Relaxed structures from a DFT study of Mo((CH3)3CN)2(N(CH3)2)2 adsorbed on Mo(321)

They can include metastable forms and reference structures, such as a clean host or a free molecule. Learned potentials proposed many of the starting structures, and made any amorphous part.

A slab (C12H30Mo100N4), relaxed in rev-vdW-DF2 with the first 45 atoms held:
146
Lattice="13.6343 0 0 -5.9991 12.2436 0 0 0 27.5" pbc="T T F"
Mo 0 0 6
Mo 2.363 1.36 6
Mo 4.727 2.721 6
Mo 7.09 4.081 6
Mo 9.453 5.442 6
Mo -1.818 6.802 6
Mo 0.545 8.162 6
Mo 2.909 9.523 6
Mo 5.272 10.883 6
Mo 9.271 0.291 6.841
Mo 11.635 1.652 6.841
Mo 0.364 3.012 6.841
Mo 2.727 4.373 6.841
Mo 5.09 5.733 6.841
Mo 7.453 7.093 6.841
Mo -3.818 8.454 6.841
Mo -1.454 9.814 6.841
Mo 0.909 11.175 6.841
Mo 4.908 0.583 7.683
Mo 7.272 1.943 7.683
Mo 9.635 3.304 7.683
Mo -1.636 4.664 7.683
Mo 0.727 6.025 7.683
Mo 3.09 7.385 7.683
Mo 5.454 8.745 7.683
Mo 7.817 10.106 7.683
Mo -3.454 11.466 7.683
Mo 0.545 0.875 8.525
Mo 2.909 2.235 8.525
Mo 5.272 3.595 8.525
Mo 7.635 4.956 8.525
Mo 9.998 6.316 8.525
Mo -1.272 7.677 8.525
Mo 1.091 9.037 8.525
Mo 3.454 10.397 8.525
Mo 5.817 11.758 8.525
Mo 9.817 1.166 9.366
Mo 12.18 2.526 9.366
Mo 0.909 3.887 9.366
Mo 3.272 5.247 9.366
Mo 5.636 6.608 9.366
Mo 7.999 7.968 9.366
Mo -3.272 9.328 9.366
Mo -0.909 10.689 9.366
Mo 1.454 12.049 9.366
Mo 3.103 0.106 10.186
Mo 5.461 1.47 10.238
Mo 7.814 2.827 10.223
Mo 10.191 4.188 10.21
Mo -1.077 5.552 10.213
Mo 1.279 6.918 10.211
Mo 3.642 8.276 10.215
Mo 6.003 9.638 10.219
Mo -5.272 11.006 10.214
Mo 12.395 0.427 11.059
Mo 1.134 1.779 11.062
Mo 3.469 3.144 11.062
Mo 5.826 4.5 11.085
Mo 8.206 5.85 11.063
Mo -3.058 7.208 11.057
Mo -0.694 8.583 11.072
Mo 1.665 9.952 11.088
Mo 4.025 11.317 11.055
Mo -2.728 10.223 11.834
Mo 7.977 0.694 11.936
Mo 10.389 2.075 11.888
Mo -0.852 3.424 11.919
Mo 1.503 4.788 11.923
Mo 3.841 6.162 11.91
Mo 6.21 7.503 11.914
Mo 8.568 8.85 11.889
Mo -0.395 11.581 11.95
Mo -4.712 11.843 12.711
Mo 3.633 0.988 12.755
Mo 6.008 2.317 12.843
Mo 8.37 3.718 12.757
Mo 10.744 5.06 12.758
Mo -0.528 6.437 12.765
Mo 1.817 7.793 12.771
Mo 4.168 9.16 12.769
Mo 6.552 10.487 12.754
Mo 4.537 12.125 13.444
Mo 12.866 1.228 13.462
Mo 6.409 5.357 13.499
Mo 8.717 6.673 13.483
Mo -2.57 8.057 13.462
Mo -0.232 9.46 13.487
Mo 2.162 10.774 13.463
Mo 4.002 4.005 13.618
Mo 1.629 2.558 13.68
Mo 10.907 2.897 14.205
Mo -0.363 4.293 14.237
Mo 1.959 5.69 14.229
Mo 4.353 7.051 14.207
Mo 6.7 8.339 14.227
Mo -4.524 9.655 14.187
Mo 8.58 1.517 14.289
Mo -2.249 10.989 14.33
Mo 6.09 0.289 14.612
Mo 3.883 1.772 15.169
H 6.599 3.191 15.614
H -4.573 12.05 15.564
N 1.675 1.908 15.813
N 4.547 3.746 15.752
H 6.303 4.971 15.826
H -0.091 0.701 15.894
N 7.613 0.781 15.854
N -1.609 12.083 15.907
C 1.002 0.647 16.136
C 5.96 3.93 16.104
H 10.186 1.72 16.25
H 2.774 4.773 16.358
H 1.272 3.9 16.498
H 3.81 11.56 16.537
H -2.773 9.658 16.634
C 3.805 4.592 16.695
H -0.013 2.721 16.808
C 1.09 2.855 16.779
H 4.3 5.58 16.788
H 8.991 2.95 16.867
H -0.441 9.734 16.931
C 8.37 0.844 17.134
C 9.441 1.961 17.05
H 1.066 0.428 17.222
H 6.109 3.871 17.202
H 0.457 11.227 17.208
H -3.852 10.923 17.307
C -1.705 11.467 17.275
C -2.865 10.458 17.395
H 2.408 10.907 17.41
C 3.106 11.753 17.363
C -0.422 10.662 17.525
H 3.757 4.14 17.707
H 1.473 2.689 17.807
H 10.023 2.011 17.985
H 6.895 2.09 18.142
H 3.084 0.795 18.16
H 4.829 1.138 18.18
C 4.079 0.346 18.3
C 7.488 1.187 18.342
H 3.674 11.788 18.307
H -2.811 9.962 18.379
H 6.811 0.371 18.605
H -0.326 10.393 18.59
H 8.127 1.386 19.216
H -1.861 12.204 19.331

A slab (C12H30Mo100N4), relaxed in rev-vdW-DF2 with the first 45 atoms held:
146
Lattice="13.6343 0 0 -5.9991 12.2436 0 0 0 27.5" pbc="T T F"
Mo 0 0 6
Mo 2.363 1.36 6
Mo 4.727 2.721 6
Mo 7.09 4.081 6
Mo 9.453 5.442 6
Mo -1.818 6.802 6
Mo 0.545 8.162 6
Mo 2.909 9.523 6
Mo 5.272 10.883 6
Mo 9.271 0.291 6.841
Mo 11.635 1.652 6.841
Mo 0.364 3.012 6.841
Mo 2.727 4.373 6.841
Mo 5.09 5.733 6.841
Mo 7.453 7.093 6.841
Mo -3.818 8.454 6.841
Mo -1.454 9.814 6.841
Mo 0.909 11.175 6.841
Mo 4.908 0.583 7.683
Mo 7.272 1.943 7.683
Mo 9.635 3.304 7.683
Mo -1.636 4.664 7.683
Mo 0.727 6.025 7.683
Mo 3.09 7.385 7.683
Mo 5.454 8.745 7.683
Mo 7.817 10.106 7.683
Mo -3.454 11.466 7.683
Mo 0.545 0.875 8.525
Mo 2.909 2.235 8.525
Mo 5.272 3.595 8.525
Mo 7.635 4.956 8.525
Mo 9.998 6.316 8.525
Mo -1.272 7.677 8.525
Mo 1.091 9.037 8.525
Mo 3.454 10.397 8.525
Mo 5.817 11.758 8.525
Mo 9.817 1.166 9.366
Mo 12.18 2.526 9.366
Mo 0.909 3.887 9.366
Mo 3.272 5.247 9.366
Mo 5.636 6.608 9.366
Mo 7.999 7.968 9.366
Mo -3.272 9.328 9.366
Mo -0.909 10.689 9.366
Mo 1.454 12.049 9.366
Mo 3.087 0.109 10.184
Mo 5.455 1.475 10.223
Mo 7.808 2.835 10.212
Mo 10.185 4.193 10.21
Mo -1.079 5.552 10.22
Mo 1.277 6.918 10.218
Mo 3.638 8.273 10.219
Mo 6 9.641 10.219
Mo -5.273 11 10.21
Mo 12.389 0.425 11.064
Mo 1.131 1.787 11.063
Mo 3.484 3.139 11.057
Mo 5.821 4.497 11.104
Mo 8.203 5.86 11.07
Mo -3.062 7.216 11.066
Mo -0.699 8.574 11.072
Mo 1.666 9.946 11.07
Mo 4.027 11.302 11.058
Mo 10.35 2.05 11.844
Mo -2.728 10.21 11.839
Mo 8.001 0.697 11.914
Mo -0.903 3.42 11.915
Mo 1.499 4.784 11.921
Mo 3.836 6.157 11.919
Mo 6.203 7.509 11.912
Mo 8.554 8.87 11.882
Mo -0.375 11.549 11.854
Mo -4.69 11.864 12.73
Mo 3.677 0.968 12.764
Mo 6.019 2.32 12.768
Mo 8.402 3.688 12.772
Mo 10.738 5.055 12.762
Mo -0.528 6.4 12.778
Mo 1.812 7.78 12.777
Mo 4.165 9.166 12.777
Mo 6.547 10.502 12.758
Mo 12.875 1.27 13.454
Mo 1.597 2.628 13.507
Mo 6.368 5.332 13.494
Mo 8.708 6.696 13.47
Mo -2.579 8.1 13.477
Mo -0.207 9.444 13.471
Mo 2.173 10.773 13.487
Mo 4.518 12.183 13.467
Mo 3.939 3.901 13.69
Mo 4.355 7.029 14.216
Mo 6.705 8.334 14.214
Mo -4.524 9.732 14.237
Mo 8.668 1.601 14.289
Mo 10.902 2.928 14.32
Mo -0.342 4.258 14.307
Mo 1.984 5.641 14.254
Mo -2.257 11.154 14.334
Mo 6.249 0.213 14.351
Mo 4.275 1.433 15.464
H 6.551 3.88 15.453
N 4.478 3.565 15.803
H -5.302 11.393 15.899
N -1.64 3.797 15.986
H -2.65 5.665 15.951
N -2.753 12.092 16.016
C 5.746 4.215 16.143
H 5.641 5.325 16.09
N 6.092 0.978 16.164
H 8.847 1.002 16.468
H -0.712 1.959 16.497
H -4.455 9.875 16.518
H 2.52 3.448 16.619
C -2.28 4.932 16.68
H 3.279 5.059 16.731
H 8.08 2.635 16.774
C 3.475 3.963 16.803
C -4.783 10.916 16.758
H 1.717 11.197 16.878
C -1.15 2.838 16.991
H 1.36 1.393 17.19
C 8.223 1.615 17.168
H 6.082 3.984 17.171
C -3.564 11.749 17.195
H 10.504 4.584 17.299
H -1.553 5.431 17.349
C 6.881 0.899 17.399
H 11.658 2.498 17.646
H -0.379 3.305 17.634
H -2.328 10.016 17.64
H 8.113 10.807 17.568
C 1.165 11.66 17.712
H 3.825 3.751 17.833
H 0.226 11.106 17.843
C 1.952 0.785 17.89
H 8.828 1.687 18.087
H 2.812 1.384 18.232
C -2.721 10.901 18.162
H 5.993 2.609 18.455
C 6.14 1.529 18.587
H -1.872 11.479 18.551
H 1.765 11.568 18.632
H 5.152 1.063 18.709
H 1.331 0.55 18.768
H -3.335 10.569 19.014
H 6.706 1.377 19.519

A slab (C12H30Mo100N4), relaxed in rev-vdW-DF2 with the first 45 atoms held:
146
Lattice="13.6343 0 0 -5.9991 12.2436 0 0 0 27.5" pbc="T T F"
Mo 0 0 6
Mo 2.363 1.36 6
Mo 4.727 2.721 6
Mo 7.09 4.081 6
Mo 9.453 5.442 6
Mo -1.818 6.802 6
Mo 0.545 8.162 6
Mo 2.909 9.523 6
Mo 5.272 10.883 6
Mo 9.271 0.291 6.841
Mo 11.635 1.652 6.841
Mo 0.364 3.012 6.841
Mo 2.727 4.373 6.841
Mo 5.09 5.733 6.841
Mo 7.453 7.093 6.841
Mo -3.818 8.454 6.841
Mo -1.454 9.814 6.841
Mo 0.909 11.175 6.841
Mo 4.908 0.583 7.683
Mo 7.272 1.943 7.683
Mo 9.635 3.304 7.683
Mo -1.636 4.664 7.683
Mo 0.727 6.025 7.683
Mo 3.09 7.385 7.683
Mo 5.454 8.745 7.683
Mo 7.817 10.106 7.683
Mo -3.454 11.466 7.683
Mo 0.545 0.875 8.525
Mo 2.909 2.235 8.525
Mo 5.272 3.595 8.525
Mo 7.635 4.956 8.525
Mo 9.998 6.316 8.525
Mo -1.272 7.677 8.525
Mo 1.091 9.037 8.525
Mo 3.454 10.397 8.525
Mo 5.817 11.758 8.525
Mo 9.817 1.166 9.366
Mo 12.18 2.526 9.366
Mo 0.909 3.887 9.366
Mo 3.272 5.247 9.366
Mo 5.636 6.608 9.366
Mo 7.999 7.968 9.366
Mo -3.272 9.328 9.366
Mo -0.909 10.689 9.366
Mo 1.454 12.049 9.366
Mo 3.103 0.115 10.217
Mo 5.471 1.464 10.188
Mo 7.831 2.836 10.228
Mo 10.182 4.187 10.219
Mo -1.077 5.554 10.21
Mo 1.284 6.915 10.211
Mo 3.64 8.279 10.218
Mo 6.003 9.638 10.212
Mo -5.266 11.003 10.21
Mo 3.497 3.142 11.043
Mo 12.389 0.43 11.052
Mo 1.123 1.789 11.06
Mo 5.845 4.498 11.11
Mo 8.204 5.852 11.088
Mo -3.062 7.214 11.059
Mo -0.696 8.578 11.062
Mo 1.654 9.949 11.059
Mo 4.014 11.305 11.083
Mo 10.367 2.065 11.943
Mo -0.886 3.434 11.892
Mo 1.507 4.797 11.907
Mo 3.865 6.153 11.914
Mo 6.211 7.517 11.902
Mo 8.571 8.873 11.896
Mo -2.715 10.213 11.872
Mo -0.342 11.559 11.881
Mo 8.013 0.697 11.958
Mo 3.642 0.964 12.725
Mo 5.969 2.293 12.686
Mo -4.734 11.865 12.749
Mo 10.757 5.064 12.774
Mo -0.532 6.452 12.755
Mo 1.821 7.821 12.753
Mo 4.171 9.144 12.755
Mo 6.537 10.519 12.751
Mo 8.389 3.723 12.862
Mo 1.61 2.612 13.442
Mo 12.894 1.266 13.493
Mo 8.748 6.729 13.467
Mo -2.556 8.056 13.464
Mo -0.202 9.456 13.493
Mo 4.614 12.174 13.515
Mo 6.354 5.228 13.589
Mo 2.179 10.798 13.588
Mo 4.004 3.973 13.686
Mo -0.341 4.264 14.227
Mo 1.932 5.663 14.214
Mo 4.37 6.993 14.193
Mo 6.722 8.34 14.199
Mo -4.572 9.702 14.214
Mo -2.221 11.03 14.235
Mo 11.032 2.948 14.261
Mo 6.073 0.232 14.396
Mo 8.384 1.503 14.402
N 7.624 3.6 15.022
N 3.269 11.885 15.051
Mo 5.762 2.705 15.219
H 3.131 0.399 15.569
H 8.956 6.147 15.606
H 10.359 4.415 15.675
H 4.847 9.718 15.838
H 2.447 2.242 15.912
N 3.948 3.748 15.908
H 7.216 6.092 16.123
H 5.719 11.249 16.134
H 2.435 9.518 16.208
N 5.122 0.771 16.275
H 9.919 2.7 16.277
C 8.278 4.172 16.276
C 8.225 5.699 16.324
C 3.805 0.163 16.435
C 9.762 3.795 16.398
H 5.083 5.494 16.36
C 3.551 11.373 16.434
C 2.811 3.072 16.537
C 4.887 10.615 16.482
H -2.099 11.295 16.584
H 1.963 3.775 16.664
C 4.228 4.917 16.754
H 3.347 5.596 16.799
H 1.445 10.876 16.777
C 2.436 10.409 16.859
H 10.574 0.892 17.182
H 3.252 0.515 17.328
H 8.796 0.964 17.342
H 8.553 6.069 17.311
C 9.671 0.303 17.41
H 10.16 4.056 17.391
H 6.88 0.782 17.458
H 3.077 2.68 17.54
C 7.542 3.64 17.518
H 6.464 3.868 17.477
H 5.094 10.296 17.517
C 5.815 0.553 17.55
H 7.669 2.557 17.621
H 4.452 4.616 17.8
H 2.587 10.074 17.899
H -0.272 11.742 17.876
H 5.379 1.187 18.349
H 7.934 4.111 18.433
H 3.751 12.184 18.447

A slab (C12H30Mo100N4), relaxed in rev-vdW-DF2 with the first 45 atoms held:
146
Lattice="13.6343 0 0 -5.9991 12.2436 0 0 0 27.5" pbc="T T F"
Mo 0 0 6
Mo 2.363 1.36 6
Mo 4.727 2.721 6
Mo 7.09 4.081 6
Mo 9.453 5.442 6
Mo -1.818 6.802 6
Mo 0.545 8.162 6
Mo 2.909 9.523 6
Mo 5.272 10.883 6
Mo 9.271 0.291 6.841
Mo 11.635 1.652 6.841
Mo 0.364 3.012 6.841
Mo 2.727 4.373 6.841
Mo 5.09 5.733 6.841
Mo 7.453 7.093 6.841
Mo -3.818 8.454 6.841
Mo -1.454 9.814 6.841
Mo 0.909 11.175 6.841
Mo 4.908 0.583 7.683
Mo 7.272 1.943 7.683
Mo 9.635 3.304 7.683
Mo -1.636 4.664 7.683
Mo 0.727 6.025 7.683
Mo 3.09 7.385 7.683
Mo 5.454 8.745 7.683
Mo 7.817 10.106 7.683
Mo -3.454 11.466 7.683
Mo 0.545 0.875 8.525
Mo 2.909 2.235 8.525
Mo 5.272 3.595 8.525
Mo 7.635 4.956 8.525
Mo 9.998 6.316 8.525
Mo -1.272 7.677 8.525
Mo 1.091 9.037 8.525
Mo 3.454 10.397 8.525
Mo 5.817 11.758 8.525
Mo 9.817 1.166 9.366
Mo 12.18 2.526 9.366
Mo 0.909 3.887 9.366
Mo 3.272 5.247 9.366
Mo 5.636 6.608 9.366
Mo 7.999 7.968 9.366
Mo -3.272 9.328 9.366
Mo -0.909 10.689 9.366
Mo 1.454 12.049 9.366
Mo 3.104 0.113 10.216
Mo 5.474 1.466 10.214
Mo 7.829 2.826 10.207
Mo 10.198 4.195 10.201
Mo -1.084 5.557 10.215
Mo 1.281 6.919 10.217
Mo 3.645 8.282 10.221
Mo 6.001 9.646 10.22
Mo -5.263 11 10.216
Mo 12.369 0.423 11.081
Mo 1.117 1.773 11.062
Mo 3.49 3.132 11.057
Mo 5.842 4.503 11.058
Mo 8.212 5.853 11.071
Mo -3.058 7.225 11.072
Mo -0.698 8.578 11.069
Mo 1.664 9.948 11.059
Mo 3.995 11.305 11.104
Mo 8.013 0.692 11.938
Mo 10.371 2.086 11.92
Mo -0.892 3.426 11.916
Mo 1.472 4.778 11.892
Mo 3.838 6.148 11.888
Mo 6.205 7.503 11.891
Mo 8.574 8.864 11.904
Mo -2.699 10.236 11.899
Mo -0.315 11.566 11.894
Mo 8.367 3.763 12.729
Mo 1.812 7.79 12.726
Mo 4.169 9.149 12.737
Mo 6.553 10.503 12.731
Mo 3.677 0.965 12.757
Mo 6.002 2.325 12.755
Mo 10.743 5.073 12.785
Mo -0.534 6.428 12.769
Mo -4.723 11.866 12.768
Mo 12.912 1.276 13.487
Mo 1.631 2.598 13.469
Mo 3.965 3.945 13.466
Mo 6.322 5.336 13.484
Mo 8.689 6.691 13.492
Mo -2.573 8.043 13.473
Mo -0.197 9.447 13.484
Mo 4.592 12.137 13.65
Mo 2.179 10.74 13.747
Mo 10.9 2.959 14.248
Mo -0.351 4.275 14.235
Mo 1.989 5.564 14.197
Mo 4.361 6.957 14.192
Mo 6.754 8.363 14.23
Mo -4.543 9.663 14.224
Mo -2.185 11.061 14.197
Mo 8.524 1.63 14.285
Mo 6.157 0.291 14.402
H 2.501 7.735 15.573
H 4.623 1.566 15.735
H 4.776 9.483 15.674
N 2.394 10.423 15.723
N 5.219 11.541 15.733
H 7.272 12.102 15.676
H 6.16 3.606 15.814
H 0.198 8.729 15.781
H 6.564 9.896 15.796
N 7.265 1.077 15.974
H 12.127 1.187 16.113
C 5.504 10.174 16.122
Mo 3.104 12.234 16.054
C 12.335 0.111 16.228
H 9.613 3.132 16.462
C 2.679 8.091 16.618
C 0.48 9.255 16.719
C 4.971 1.342 16.771
C 6.506 3.312 16.82
H 3.759 8.132 16.824
C 2 9.463 16.778
H -0.053 10.216 16.764
H 7.533 3.68 16.944
H 4.851 0.264 16.98
C 6.426 1.79 16.989
H 5.518 10.047 17.225
H 2.231 7.356 17.305
H 6.544 12.164 17.3
N 9.888 1.267 17.42
H 4.27 1.888 17.425
C 10.08 2.7 17.371
H 11.161 2.968 17.378
H 0.136 8.613 17.547
H 5.864 3.813 17.563
H 9.626 3.22 18.243
C 2.378 10.01 18.164
H 3.471 10.061 18.277
H 1.952 11.012 18.328
C 6.819 1.418 18.423
H 6.734 0.332 18.582
C 10.38 0.748 18.683
H 7.842 1.731 18.654
H 4.405 11.893 18.685
H 11.406 1.109 18.894
H 1.992 9.35 18.956
H 6.133 1.912 19.129
H 9.745 1.07 19.534

A slab (C12H30Mo100N4), relaxed in rev-vdW-DF2 with the first 45 atoms held:
146
Lattice="13.6343 0 0 -5.9991 12.2436 0 0 0 27.5" pbc="T T F"
Mo 0 0 6
Mo 2.363 1.36 6
Mo 4.727 2.721 6
Mo 7.09 4.081 6
Mo 9.453 5.442 6
Mo -1.818 6.802 6
Mo 0.545 8.162 6
Mo 2.909 9.523 6
Mo 5.272 10.883 6
Mo 9.271 0.291 6.841
Mo 11.635 1.652 6.841
Mo 0.364 3.012 6.841
Mo 2.727 4.373 6.841
Mo 5.09 5.733 6.841
Mo 7.453 7.093 6.841
Mo -3.818 8.454 6.841
Mo -1.454 9.814 6.841
Mo 0.909 11.175 6.841
Mo 4.908 0.583 7.683
Mo 7.272 1.943 7.683
Mo 9.635 3.304 7.683
Mo -1.636 4.664 7.683
Mo 0.727 6.025 7.683
Mo 3.09 7.385 7.683
Mo 5.454 8.745 7.683
Mo 7.817 10.106 7.683
Mo -3.454 11.466 7.683
Mo 0.545 0.875 8.525
Mo 2.909 2.235 8.525
Mo 5.272 3.595 8.525
Mo 7.635 4.956 8.525
Mo 9.998 6.316 8.525
Mo -1.272 7.677 8.525
Mo 1.091 9.037 8.525
Mo 3.454 10.397 8.525
Mo 5.817 11.758 8.525
Mo 9.817 1.166 9.366
Mo 12.18 2.526 9.366
Mo 0.909 3.887 9.366
Mo 3.272 5.247 9.366
Mo 5.636 6.608 9.366
Mo 7.999 7.968 9.366
Mo -3.272 9.328 9.366
Mo -0.909 10.689 9.366
Mo 1.454 12.049 9.366
Mo 3.105 0.107 10.207
Mo 5.462 1.466 10.21
Mo 7.834 2.832 10.206
Mo 10.191 4.194 10.214
Mo -1.079 5.555 10.222
Mo 1.281 6.913 10.215
Mo 3.639 8.286 10.218
Mo 6.004 9.638 10.218
Mo -5.26 10.999 10.216
Mo 12.39 0.41 11.062
Mo 1.126 1.774 11.066
Mo 3.487 3.139 11.066
Mo 5.848 4.502 11.06
Mo 8.217 5.863 11.067
Mo -3.054 7.212 11.074
Mo -0.701 8.579 11.064
Mo 1.632 9.943 11.078
Mo 4.009 11.304 11.075
Mo 7.974 0.712 11.931
Mo 10.376 2.062 11.908
Mo -0.884 3.42 11.903
Mo 1.484 4.786 11.892
Mo 3.844 6.152 11.901
Mo 6.21 7.512 11.903
Mo 8.566 8.87 11.896
Mo -2.682 10.204 11.88
Mo -0.368 11.59 11.933
Mo 6.045 2.418 12.726
Mo -0.539 6.424 12.75
Mo 1.825 7.795 12.732
Mo 3.651 0.953 12.764
Mo 8.39 3.714 12.77
Mo 10.743 5.055 12.778
Mo 4.176 9.144 12.768
Mo 6.543 10.502 12.769
Mo -4.687 11.848 12.757
Mo 12.894 1.225 13.469
Mo 1.605 2.594 13.479
Mo 3.969 3.945 13.5
Mo 6.344 5.333 13.475
Mo 8.697 6.678 13.479
Mo -2.569 8.068 13.463
Mo 4.53 12.123 13.455
Mo 2.082 10.765 13.571
Mo -0.168 9.391 13.691
Mo 10.924 2.874 14.212
Mo -0.334 4.23 14.212
Mo 2.018 5.609 14.214
Mo 4.399 6.952 14.217
Mo 6.698 8.309 14.227
Mo -4.539 9.681 14.181
Mo 8.522 1.441 14.327
Mo 6.018 0.469 14.41
Mo -2.172 11.077 14.374
H 0.72 6.843 15.739
H 2.081 8.056 15.816
N 0.124 8.879 15.889
Mo 0.992 10.957 15.946
H 4.223 11.315 15.921
H -3.759 12.061 15.925
N 7.55 0.793 16.01
N -1.048 11.667 15.971
H 7.959 3.584 16.065
H -1.488 7.523 16.194
C 1.081 7.81 16.196
H 3.558 1.804 16.328
H 9.935 1.992 16.346
H 4.502 9.612 16.335
H -1.9 9.24 16.436
C -1.113 8.493 16.584
H 6.354 3.175 16.675
C 4.045 10.558 16.706
C 7.424 3.132 16.92
N 2.63 10.393 16.942
H -3.467 10.554 16.899
C -3.357 11.652 16.881
C -1.902 12.1 17.127
C 4.067 1.389 17.212
C 7.905 1.693 17.174
H 5.076 1.81 17.234
C 9.444 1.718 17.311
H 1.136 7.617 17.284
H 9.842 0.739 17.603
H 4.587 10.861 17.625
H -0.933 8.366 17.672
H -4.024 12.056 17.66
H 7.613 3.76 17.806
H 3.526 1.718 18.114
H 9.751 2.473 18.052
C 2.395 9.752 18.228
H 2.9 8.767 18.291
H 1.319 9.597 18.409
H -1.644 10.372 18.432
C -1.426 11.448 18.434
C 7.385 1.199 18.529
H 6.301 1.304 18.629
H -0.349 11.577 18.585
H 7.665 0.148 18.69
H 2.788 10.374 19.056
H 7.847 1.795 19.332
H -1.947 11.897 19.294
